Relaxed point defects in LiKBa7TeAl12O24 (R3m)

Each is one defect in a periodic cell, named by the atoms that it adds and removes. Nearby atoms may have rearranged, and its site needn't be the most stable one. Unless it was free, the lattice is the bulk crystal's, which may come from another functional.

One Ba vacancy (Al24Ba13K2Li2O48Te2), relaxed in r2SCAN:
91
Lattice="6.8222 11.8164 0 6.8222 -11.8164 0 0 15.7551 -11.1552" pbc="T T T"
Li 6.821 27.534 -11.15
O 2.375 11.646 -11.103
O 11.267 11.646 -11.103
O 4.735 15.79 -11.107
O 8.907 15.79 -11.107
O 2.425 19.838 -11.121
O 11.218 19.838 -11.121
O 4.622 18.418 -10.065
O 9.021 18.417 -10.065
Li 6.819 18.872 -9.962
O 6.821 22.496 -10.045
Ba 6.821 7.814 -9.736
Al 1.689 10.822 -9.69
Al 11.953 10.822 -9.69
Al 5.118 16.776 -9.705
Al 8.524 16.776 -9.705
Al 3.483 19.715 -9.705
Al 10.159 19.715 -9.705
Ba 3.58 13.684 -9.648
Ba 10.062 13.684 -9.648
O 6.821 16.979 -9.358
O 2.476 9.334 -9.279
O 11.167 9.334 -9.279
O 4.452 7.68 -8.349
O 9.19 7.68 -8.349
O 2.127 11.852 -8.322
O 11.515 11.852 -8.322
O 4.461 15.935 -8.317
O 9.181 15.935 -8.317
Te 6.821 11.923 -8.095
O 6.821 6.742 -7.249
O 2.433 14.369 -7.249
O 11.209 14.369 -7.249
Ba 3.789 10.066 -7.099
Ba 9.853 10.066 -7.099
Ba 6.821 15.401 -7.043
Al 5.123 1.005 -6.923
Al 8.518 1.005 -6.923
Al 3.421 3.96 -6.916
Al 10.221 3.959 -6.916
Al 5.111 6.884 -6.926
Al 8.531 6.884 -6.926
K 6.821 3.942 -6.767
O 6.821 1.193 -6.569
O 4.437 5.323 -6.545
O 9.205 5.323 -6.544
O 4.464 0.138 -5.531
O 9.178 0.138 -5.531
O 2.332 3.818 -5.532
O 11.31 3.818 -5.532
O 4.701 7.901 -5.54
O 8.941 7.901 -5.54
O 4.474 10.47 -4.441
O 9.168 10.47 -4.441
O 6.821 14.549 -4.44
Ba 6.821 11.825 -4.224
Al 3.419 0.005 -4.132
Al 10.223 0.005 -4.132
Al 1.708 2.975 -4.127
Al 11.934 2.975 -4.127
Al 5.108 8.863 -4.131
Al 8.535 8.863 -4.131
Ba 6.821 0.427 -4.011
Ba 3.802 5.699 -3.988
Ba 9.841 5.699 -3.988
O 2.378 1.384 -3.822
O 11.264 1.384 -3.823
O 6.821 9.082 -3.828
O 4.474 -0.103 -2.737
O 9.168 -0.103 -2.737
O 2.148 3.943 -2.737
Te 6.821 3.907 -2.724
O 11.494 3.943 -2.737
O 4.48 8.002 -2.739
O 9.162 8.001 -2.739
O 6.821 -1.13 -1.706
O 2.399 6.493 -1.714
O 11.244 6.493 -1.714
Ba 3.715 2.155 -1.428
Ba 9.927 2.155 -1.428
Ba 6.821 7.595 -1.369
Al 5.112 -6.879 -1.341
Al 8.53 -6.879 -1.341
Al 3.43 -3.937 -1.348
Al 10.212 -3.937 -1.348
Al 5.124 -0.982 -1.35
Al 8.518 -0.982 -1.35
O 6.821 -6.75 -0.994
K 6.821 -3.943 -1.022
O 4.422 -2.54 -1.009
O 9.22 -2.54 -1.009
